Relaxed structures from a DFT study of C on O's site next to Ge on In's site in In2O3 (Ia-3); on the In site with 6 O at 2.13 to 2.23 Å

They can include metastable forms, forms that only their symmetry keeps from distorting, and reference structures, such as a clean host or a free molecule. Many lattices were held, and may come from another functional. Learned potentials proposed many of the starting structures, and made any amorphous part.

A supercell with the defect (1 C, 1 Ge, 63 In and 95 O atoms, charge +3), relaxed in r2SCAN:
160
Lattice="0 -10.157 -10.157 0 -10.157 10.157 -10.157 0 10.157" pbc="T T T"
In -2.199 -10.116 -7.654
In -0.003 -7.613 -7.263
O -0.998 -11.568 -6.385
O -1.398 -8.855 -6.012
In -2.742 -12.236 -5.294
O -3.652 -8.832 -4.122
O -1.458 -13.459 -4.011
O -4.091 -11.539 -3.767
O -0.98 -6.504 -3.756
O -1.329 -11.287 -3.649
C -0.878 -12.467 -3.409
In -2.197 -5.083 -2.551
In -2.999 -10.112 -2.504
In -2.198 -15.323 -2.395
In -5.083 -12.692 -2.201
In -0.016 -7.632 -2.246
O -1.348 -9.261 -1.491
O -3.675 -14.235 -1.397
O -6.408 -11.13 -1.432
O -0.813 -13.924 -1.335
O -4.137 -8.708 -1.327
O -0.959 -3.675 -1.332
O -3.653 -11.503 -0.984
O -1.416 -6.459 -0.992
O -1.398 -16.632 -0.915
In -5.087 -15.235 0.016
In -2.555 -13.029 0.042
In -7.621 -12.369 0.007
In -10.148 -10.169 0.009
In -5.094 -10.165 0.014
In -2.57 -7.942 -0.011
In -5.043 -5.095 0.005
In 0.001 -5.1 -0.003
In -2.536 -2.877 -0.009
In -0.064 -10.05 0.065
O -1.408 -11.483 0.929
O -3.651 -16.571 0.956
O -6.488 -8.823 0.976
O -3.63 -6.411 0.987
O -1.434 -1.344 0.987
O -0.97 -18.885 1.347
O -4.117 -13.809 1.35
O -6.049 -11.6 1.336
O -1.011 -8.678 1.347
O -4.098 -3.647 1.336
O -1.352 -14.257 1.417
O -3.736 -9.192 1.414
O -6.397 -6.047 1.432
O -1.327 -4.115 1.432
O -8.825 -11.146 1.455
In -5.061 -7.605 2.204
In -0.007 -2.551 2.21
In -2.894 -15.244 2.545
In -7.247 -10.158 2.521
In -2.864 -5.075 2.536
In -2.212 -10.134 2.557
In -5.15 -2.559 2.819
In -5.082 -12.694 2.892
In -0.005 -7.589 2.895
O -3.84 -0.895 3.531
O -1.341 -16.213 3.64
O -8.766 -9.149 3.606
O -4.117 -16.675 3.737
O -6.441 -14.245 3.669
O -0.968 -11.557 3.704
O -3.727 -11.13 3.652
O -6.016 -8.716 3.731
O -4.082 -6.481 3.749
O -1.31 -5.973 3.724
O -6.418 -4.103 3.665
O -9.199 -13.778 3.837
O -3.663 -13.9 4.114
O -6.492 -11.465 4.115
O -1.416 -8.773 4.11
O -8.732 -6.399 4.121
O -3.661 -3.739 4.087
In -10.024 -10.155 4.979
In -7.566 -7.906 5.036
In -2.539 -17.433 5.069
In -10.059 -15.248 5.11
In -5.093 -15.239 5.069
In -0.003 -15.222 5.077
In -7.6 -12.976 5.103
In -2.536 -12.362 5.076
In -0.007 -10.156 5.077
In -5.034 -10.127 5.06
In -2.521 -7.236 5.089
In -5.075 -5.063 5.081
In -7.627 -2.869 5.088
O -6.532 -16.569 6.047
O -1.422 -13.895 6.048
O -8.698 -11.449 6.108
O -3.613 -8.783 6.055
O -6.472 -6.39 6.051
O -6.102 -13.818 6.425
O -4.121 -11.574 6.413
O -9.17 -8.714 6.365
O -6.029 -3.628 6.416
O -6.429 -19.336 6.5
O -3.752 -16.209 6.494
O -1.344 -11.134 6.49
O -6.36 -9.127 6.468
O -0.937 -6.347 6.47
O -3.693 -5.995 6.519
O -8.809 -4.108 6.515
O -8.892 -14.211 6.697
In -5.088 -17.761 7.259
In 0 -12.698 7.284
In -5.042 -7.585 7.275
In -7.875 -10.074 7.514
In -2.876 -10.162 7.613
In -7.275 -5.077 7.621
In -7.231 -15.28 7.655
Ge -9.565 -12.967 7.945
In -5.071 -12.711 7.941
In -10.129 -17.788 7.98
O -3.722 -14.268 8.722
O -6.54 -11.161 8.714
O -1.335 -9.199 8.732
O -8.811 -6.114 8.725
O -6.02 -16.681 8.831
O -8.795 -16.219 8.762
O -4.123 -8.746 8.804
O -6.039 -6.5 8.816
O -9.181 -1.44 8.831
O -8.764 -8.942 9.131
O -8.719 -18.991 9.19
O -6.449 -13.926 9.191
O -3.698 -11.502 9.182
O -6.49 -3.744 9.187
In -5.11 -10.159 10.13
In -7.622 -7.293 10.138
In -7.589 -17.455 10.166
In -7.586 -12.439 10.152
In -2.561 -7.996 10.161
In -10.143 -15.332 10.261
O -6.532 -8.827 11.093
O -8.727 -13.921 11.158
O -8.732 -3.756 11.161
O -8.833 -11.141 11.406
O -9.145 -16.705 11.53
O -6.091 -11.586 11.46
O -9.185 -6.527 11.492
O -3.767 -9.184 11.561
O -6.425 -6.061 11.577
In -5.088 -7.615 12.34
In -10.155 -12.701 12.35
In -7.937 -15.248 12.72
In -7.31 -10.154 12.651
In -7.941 -5.076 12.692
O -8.841 -9.2 13.768
O -9.187 -13.795 13.899
O -6.088 -8.718 13.865
O -6.536 -11.491 14.228
O -8.707 -6.407 14.266
In -5.142 -10.122 15.203
In -7.627 -7.971 15.225
O -8.734 -11.481 16.212
O -9.208 -8.704 16.557
In -7.963 -10.164 17.78
